Relaxed structures: Pnma SnS(100) on Cmcm BaCu4S3(011)

4 cells of SnS(100) on 1 of BaCu4S3(011), with [010] along [100]; the film is strained by −0.9% and −1.3% in the plane and +0.9% along its normal. The learned potential PET-MAD placed the film on the substrate, for up to three pairs of terminations. DFT then relaxed up to 6 Å on each side of the interface, with the rest of the substrate held and the rest of the film rigid, and the same atoms of each slab alone.

The interface (12 Ba, 48 Cu, 68 S and 32 Sn atoms), relaxed in r2SCAN+rVV10:
160
Lattice="3.9271 0 0 0 17.4727 0 0 0 60.48" pbc="T T F"
S 1.961 13.079 7.329
S 3.926 16.684 7.272
Cu 3.924 14.066 7.449
Cu 1.958 15.527 7.352
S 0.043 3.868 7.74
Cu 0.033 6.077 7.929
Cu 2.007 4.534 8.471
Ba 1.966 1.136 8.794
S 0.027 7.955 8.992
Ba 1.986 10.475 9.11
Cu 0.002 15.836 9.411
Cu 1.956 13.907 9.457
Cu 1.991 6.909 9.6
Cu 0.062 4.926 10.055
S 0.017 12.422 10.517
S 1.965 15.871 10.56
S 0.005 1.511 11.222
S 2.015 5.187 11.302
Cu 1.98 12.669 11.771
Cu 3.885 3.587 12.021
Cu 0.01 10.682 12.008
S 1.973 9.51 12.145
Cu 1.964 1.686 12.35
Ba 0 7.228 12.907
Ba 0 16.042 12.962
Cu 1.964 4.112 13.519
S 1.964 13.684 13.755
Cu 0 12.591 13.883
Cu 0 2.18 13.993
Cu 1.964 10.878 13.966
S 1.964 0.769 14.516
S 0 4.357 14.592
S 1.964 7.269 15.394
S 0 10.856 15.47
Cu 0 0.747 16.021
Cu 1.964 9.445 15.994
Cu 1.964 16.507 16.104
S 0 15.414 16.232
Cu 0 7.514 16.467
Ba 1.964 13.056 17.024
Ba 1.964 4.397 17.079
Cu 0 9.939 17.636
S 0 2.039 17.872
Cu 1.964 0.946 18
Cu 1.964 8.008 18.11
Cu 0 16.706 18.083
S 0 6.597 18.634
S 1.964 10.184 18.709
S 0 13.096 19.512
S 1.964 16.683 19.587
Cu 1.964 6.575 20.138
Cu 0 15.273 20.111
Cu 0 4.862 20.221
S 1.964 3.768 20.349
Cu 1.964 13.341 20.585
Ba 0 1.411 21.142
Ba 0 10.225 21.197
Cu 1.964 15.767 21.754
S 1.964 7.867 21.989
Cu 0 6.774 22.117
Cu 1.964 5.06 22.2
Cu 0 13.835 22.227
S 1.964 12.425 22.751
S 0 16.012 22.826
S 1.964 1.451 23.629
S 0 5.038 23.704
Cu 1.964 3.627 24.228
Cu 1.964 10.689 24.338
Cu 0 12.402 24.255
S 0 9.596 24.466
Cu 0 1.696 24.702
Ba 1.964 7.238 25.259
Ba 1.964 16.052 25.314
Cu 0.02 4.119 25.848
Cu 1.994 12.64 26.14
S 0.028 13.787 26.119
Cu 1.793 2.174 26.329
Cu 0.152 10.768 26.378
S 1.998 4.304 26.923
S 0.115 0.605 26.961
S 3.926 7.222 27.588
S 2.073 10.915 27.679
Cu 2.148 0.749 28.278
Cu 3.764 9.27 28.447
Cu 1.945 7.398 28.73
Cu 0.102 16.409 28.669
Ba 0.072 12.856 29.249
S 2.059 15.357 29.191
Ba 0.042 4.408 29.371
Cu 1.816 9.893 29.853
S 2.031 1.878 30.257
Cu 2.051 17.119 30.538
Cu 0.09 7.698 30.575
S 2.018 6.398 30.763
S 3.793 9.966 30.788
Cu 0.068 1.443 31.275
Sn 2.075 16.407 33.08
Sn 2.071 3.666 33.313
Sn 2.067 7.773 33.294
Sn 2.08 11.894 33.32
S 0.111 14.727 33.439
S 0.11 1.815 33.536
S 0.106 6.006 33.805
S 0.117 10.304 33.955
S 2.073 16.959 35.588
S 2.077 12.654 35.805
S 2.07 3.805 35.921
Sn 0.109 1.216 36.094
S 2.076 8.138 36.102
Sn 0.113 14.367 36.117
Sn 0.106 5.575 36.351
Sn 0.114 9.822 36.515
Sn 2.077 2.241 38.974
Sn 2.077 6.609 38.974
Sn 2.077 10.978 38.974
Sn 2.077 15.346 38.974
S 0.11 3.963 39.332
S 0.11 8.331 39.332
S 0.11 12.699 39.332
S 0.11 17.068 39.332
S 2.074 1.783 41.573
S 2.074 6.151 41.573
S 2.074 10.519 41.573
S 2.074 14.887 41.573
Sn 0.111 0.059 41.929
Sn 0.111 4.428 41.929
Sn 0.111 8.796 41.929
Sn 0.111 13.164 41.929
Sn 2.07 3.386 44.609
Sn 2.07 7.754 44.609
Sn 2.07 12.122 44.609
Sn 2.07 16.491 44.609
S 0.11 1.666 44.969
S 0.11 6.034 44.969
S 0.11 10.402 44.969
S 0.11 14.77 44.969
S 2.072 3.85 47.204
S 2.072 8.218 47.204
S 2.072 12.586 47.204
S 2.072 16.954 47.204
Sn 0.108 1.202 47.565
Sn 0.108 5.571 47.565
Sn 0.108 9.939 47.565
Sn 0.108 14.307 47.565
Sn 2.07 2.176 50.288
Sn 2.07 6.545 50.288
Sn 2.07 10.913 50.288
Sn 2.07 15.281 50.288
S 0.106 3.918 50.637
S 0.106 8.286 50.637
S 0.106 12.654 50.637
S 0.106 17.022 50.637
S 2.071 1.723 52.844
S 2.071 6.091 52.844
S 2.071 10.459 52.844
S 2.071 14.827 52.844
Sn 0.107 4.338 53.209
Sn 0.107 8.707 53.209
Sn 0.107 13.075 53.209
Sn 0.107 17.443 53.209

The strained slab of Pnma SnS(100) alone (32 S and 32 Sn atoms), relaxed in r2SCAN+rVV10:
64
Lattice="3.9271 0 0 0 17.4727 0 0 0 33.6" pbc="T T F"
Sn 2.095 3.39 6.865
Sn 2.095 7.758 6.865
Sn 2.095 12.126 6.865
Sn 2.095 16.494 6.865
S 0.131 1.643 7.239
S 0.131 6.011 7.239
S 0.131 10.379 7.239
S 0.131 14.747 7.239
S 2.09 3.817 9.426
S 2.09 8.185 9.426
S 2.09 12.553 9.426
S 2.09 16.922 9.426
Sn 0.126 1.193 9.804
Sn 0.126 5.561 9.804
Sn 0.126 9.929 9.804
Sn 0.126 14.297 9.804
Sn 2.087 2.178 12.507
Sn 2.087 6.546 12.507
Sn 2.087 10.914 12.507
Sn 2.087 15.283 12.507
S 0.12 3.9 12.864
S 0.12 8.268 12.864
S 0.12 12.636 12.864
S 0.12 17.004 12.864
S 2.085 1.719 15.106
S 2.085 6.087 15.106
S 2.085 10.456 15.106
S 2.085 14.824 15.106
Sn 0.121 4.364 15.462
Sn 0.121 8.732 15.462
Sn 0.121 13.1 15.462
Sn 0.121 17.469 15.462
Sn 2.08 3.322 18.142
Sn 2.08 7.691 18.142
Sn 2.08 12.059 18.142
Sn 2.08 16.427 18.142
S 0.12 1.602 18.502
S 0.12 5.971 18.502
S 0.12 10.339 18.502
S 0.12 14.707 18.502
S 2.083 3.786 20.737
S 2.083 8.155 20.737
S 2.083 12.523 20.737
S 2.083 16.891 20.737
Sn 0.119 1.139 21.098
Sn 0.119 5.507 21.098
Sn 0.119 9.875 21.098
Sn 0.119 14.243 21.098
Sn 2.08 2.113 23.821
Sn 2.08 6.481 23.821
Sn 2.08 10.849 23.821
Sn 2.08 15.217 23.821
S 0.116 3.854 24.17
S 0.116 8.222 24.17
S 0.116 12.591 24.17
S 0.116 16.959 24.17
S 2.082 1.659 26.377
S 2.082 6.028 26.377
S 2.082 10.396 26.377
S 2.082 14.764 26.377
Sn 0.118 4.275 26.742
Sn 0.118 8.643 26.742
Sn 0.118 13.011 26.742
Sn 0.118 17.38 26.742
